Relaxed surfaces of SmNi2B2C (I4/mmm)

Miller indices refer to the conventional cell with roughly a = 3.6 Å, c = 10.2 Å. A slab's termination, or an adsorbate's site, needn't be the most stable one. Unless it was free, the lattice is the bulk crystal's, which may come from another functional.

A (112) slab (10 B, 5 C, 10 Ni and 5 Sm atoms), relaxed in r2SCAN:
30
Lattice="5.1069 0 0 0 5.6858 0 0 0 25.9287" pbc="T T F"
B 0 3.155 7.945
Sm 2.553 4.517 8.332
C 0 4.558 8.296
Ni 1.234 1.701 8.531
Ni 3.872 1.701 8.531
B 0 0.166 9.045
B 2.553 2.079 9.971
Ni 1.274 0.52 10.699
Ni 3.833 0.52 10.699
Sm 0 3.419 10.692
C 2.553 3.418 10.654
B 2.553 4.731 11.351
B 0 0.905 12.297
C 0 2.246 12.964
Sm 2.553 2.246 12.964
Ni 1.279 5.089 12.964
Ni 3.828 5.089 12.964
B 0 3.587 13.632
B 2.553 5.446 14.578
Sm 0 1.072 15.236
Ni 1.274 3.972 15.23
Ni 3.833 3.972 15.23
C 2.553 1.073 15.275
B 2.553 2.412 15.957
B 0 4.326 16.883
Ni 1.234 2.79 17.397
Ni 3.872 2.79 17.397
C 0 5.619 17.633
Sm 2.553 5.66 17.597
B 0 1.336 17.984

A (110) slab (20 B, 10 C, 20 Ni and 10 Sm atoms), relaxed in r2SCAN:
60
Lattice="5.1069 0 0 0 10.1604 0 0 0 28.2272" pbc="T T F"
Ni 1.277 2.54 7.955
Ni 3.83 2.54 7.955
C 0 5.175 8.878
C 2.553 10.065 8.878
B 2.553 1.4 8.988
B 0 3.681 8.988
Sm 2.553 5.15 8.957
Sm 0 10.091 8.957
B 0 6.575 9.243
B 2.553 8.665 9.243
Ni 1.277 2.54 10.318
Ni 3.83 2.54 10.318
Ni 1.277 7.62 10.328
Ni 3.83 7.62 10.328
C 0 0.028 11.5
C 2.553 5.052 11.5
Sm 2.553 0.067 11.552
B 0 1.524 11.567
B 2.553 3.557 11.567
Sm 0 5.013 11.552
B 2.553 6.544 11.573
B 0 8.697 11.573
Ni 1.277 7.62 12.841
Ni 3.83 7.62 12.841
Ni 1.277 2.54 12.865
Ni 3.83 2.54 12.865
Sm 0 0 14.114
C 2.553 0 14.114
B 2.553 1.492 14.132
B 0 3.588 14.132
C 0 5.08 14.114
Sm 2.553 5.08 14.114
B 0 6.572 14.095
B 2.553 8.669 14.095
Ni 1.277 2.54 15.386
Ni 3.83 2.54 15.386
Ni 1.277 7.62 15.362
Ni 3.83 7.62 15.362
B 0 1.464 16.654
B 2.553 3.616 16.654
Sm 0 5.148 16.675
C 2.553 5.108 16.727
B 2.553 6.604 16.66
B 0 8.637 16.66
C 0 10.132 16.727
Sm 2.553 10.093 16.675
Ni 1.277 2.54 17.899
Ni 3.83 2.54 17.899
Ni 1.277 7.62 17.909
Ni 3.83 7.62 17.909
B 2.553 1.495 18.985
B 0 3.585 18.985
B 0 6.48 19.239
B 2.553 8.761 19.239
Sm 0 0.069 19.27
C 2.553 0.095 19.35
C 0 4.985 19.35
Sm 2.553 5.011 19.27
Ni 1.277 7.62 20.273
Ni 3.83 7.62 20.273

A (101) slab (20 B, 10 C, 20 Ni and 10 Sm atoms), relaxed in r2SCAN:
60
Lattice="5.6858 0 0 2.2935 6.8484 0 0 0 32.473" pbc="T T F"
Sm 2.406 6.827 7.915
Ni 2.902 0.927 8.81
Ni 4.093 4.351 8.861
B 4.335 2.281 8.993
B 5.527 5.849 8.962
C 6.862 5.323 9.326
C 5.708 1.899 9.358
B 2.474 4.884 9.919
B 1.315 1.463 9.95
Ni 2.795 2.869 10.313
Ni 3.964 6.296 10.336
Sm 5.714 3.809 11.058
Sm 4.541 0.378 11.174
Ni 1.688 1.339 11.999
Ni 2.843 4.768 11.989
B 3.205 2.743 12.324
B 4.349 6.158 12.362
C 4.546 2.299 12.812
C 5.689 5.7 12.834
B 5.871 1.847 13.333
B 7.027 5.261 13.331
Ni 1.7 3.24 13.681
Ni 2.841 6.668 13.695
Sm 3.392 0.772 14.543
Sm 4.545 4.189 14.531
Ni 6.237 1.722 15.383
Ni 7.38 5.144 15.387
B 2.056 3.119 15.736
B 3.204 6.546 15.739
C 3.392 2.672 16.237
C 4.539 6.096 16.237
B 4.729 2.225 16.737
B 5.874 5.647 16.734
Ni 5.09 0.201 17.086
Ni 6.233 3.622 17.09
Sm 2.24 1.155 17.942
Sm 3.393 4.572 17.93
Ni 5.084 2.104 18.792
Ni 6.237 5.525 18.778
B 5.443 0.084 19.142
B 6.599 3.497 19.14
C 3.39 6.493 19.639
C 2.239 3.046 19.661
B 3.58 2.602 20.149
B 4.729 6.035 20.111
Ni 3.941 0.577 20.484
Ni 5.097 4.006 20.475
Sm 2.244 4.966 21.299
Sm 1.071 1.535 21.415
Ni 5.114 5.897 22.137
Ni 3.989 2.475 22.16
B 5.47 3.882 22.523
B 4.311 0.46 22.554
C 5.608 0.021 23.147
C 6.763 3.446 23.115
B 2.45 3.064 23.48
B 3.551 6.344 23.511
Ni 2.692 0.993 23.612
Ni 3.882 4.417 23.663
Sm 6.673 5.366 24.558

A (213) slab (28 B, 14 C, 28 Ni and 14 Sm atoms), relaxed in r2SCAN:
84
Lattice="8.0747 0 0 -1.6149 11.2564 0 0 0 25.6639" pbc="T T F"
Sm -1.442 11.09 7.871
B 2.317 1.693 8.054
B 1.704 7.337 8.064
Ni 0.876 2.958 8.333
C 2.445 0.277 8.378
C 1.671 5.944 8.358
Ni 0.123 8.534 8.425
Ni 3.217 3.31 8.919
Ni 2.472 8.938 8.923
B 1.663 4.648 9.078
Sm 4.084 6.295 9.119
B 0.874 10.223 9.115
Sm 4.779 0.688 9.186
B 7.286 2.397 9.275
B 6.441 8.075 9.359
Ni 5.713 3.652 9.665
Ni 4.883 9.289 9.671
C 7.237 1.016 9.82
C 6.442 6.69 9.849
Ni 0.006 4.11 10.294
Ni -0.799 9.696 10.351
B 6.444 5.364 10.52
B 5.638 10.966 10.548
Sm 0.794 6.95 10.621
Sm 1.6 1.396 10.664
B 4.087 3.068 10.678
B 3.254 8.691 10.721
Ni 2.435 4.4 11.008
Ni 1.623 10.014 11.043
C 4.039 1.72 11.349
C 3.246 7.333 11.358
Ni 4.85 4.752 11.73
Ni 4.04 10.37 11.754
B 4.04 0.388 12.012
B 3.24 6.001 12.015
Sm 6.459 2.101 12.094
Sm 5.651 7.685 12.133
B 0.801 3.811 12.166
B 0.015 9.389 12.223
Ni 7.252 5.087 12.462
Ni 6.458 10.712 12.461
C 0.795 2.46 12.811
C 0.012 8.033 12.853
Ni 1.63 5.407 13.201
Ni 0.809 11.038 13.203
B 0.792 1.105 13.441
Sm 3.231 2.809 13.531
B 0.006 6.682 13.498
B 5.642 4.493 13.649
Sm 2.424 8.393 13.57
B 4.843 10.105 13.651
Ni 4.842 0.124 13.91
Ni 4.032 5.742 13.934
C 5.637 3.16 14.306
C 4.844 8.774 14.314
Ni 7.259 0.48 14.621
Ni 6.447 6.093 14.656
B 5.628 1.803 14.943
Sm 0.014 3.544 15.043
B 4.795 7.426 14.986
Sm -0.792 9.098 14.999
B 2.438 5.13 15.144
B 1.629 10.785 15.116
Ni 1.607 0.798 15.313
Ni 0.802 6.384 15.37
C 2.441 3.804 15.815
C 1.645 9.478 15.844
Ni 3.999 1.204 15.993
Ni 3.169 6.842 15.999
B 2.441 2.419 16.305
B 1.596 8.097 16.389
B 8.008 0.271 16.549
Sm 4.798 4.199 16.545
Sm 4.103 9.805 16.477
B 7.219 5.846 16.586
Ni 6.41 1.556 16.741
Ni 5.665 7.183 16.745
Ni 0.684 1.96 17.239
C 7.211 4.55 17.306
Ni -0.068 7.535 17.331
C 6.437 10.216 17.286
B 7.178 3.157 17.6
B 6.565 8.801 17.61
Sm 0.634 10.66 17.793
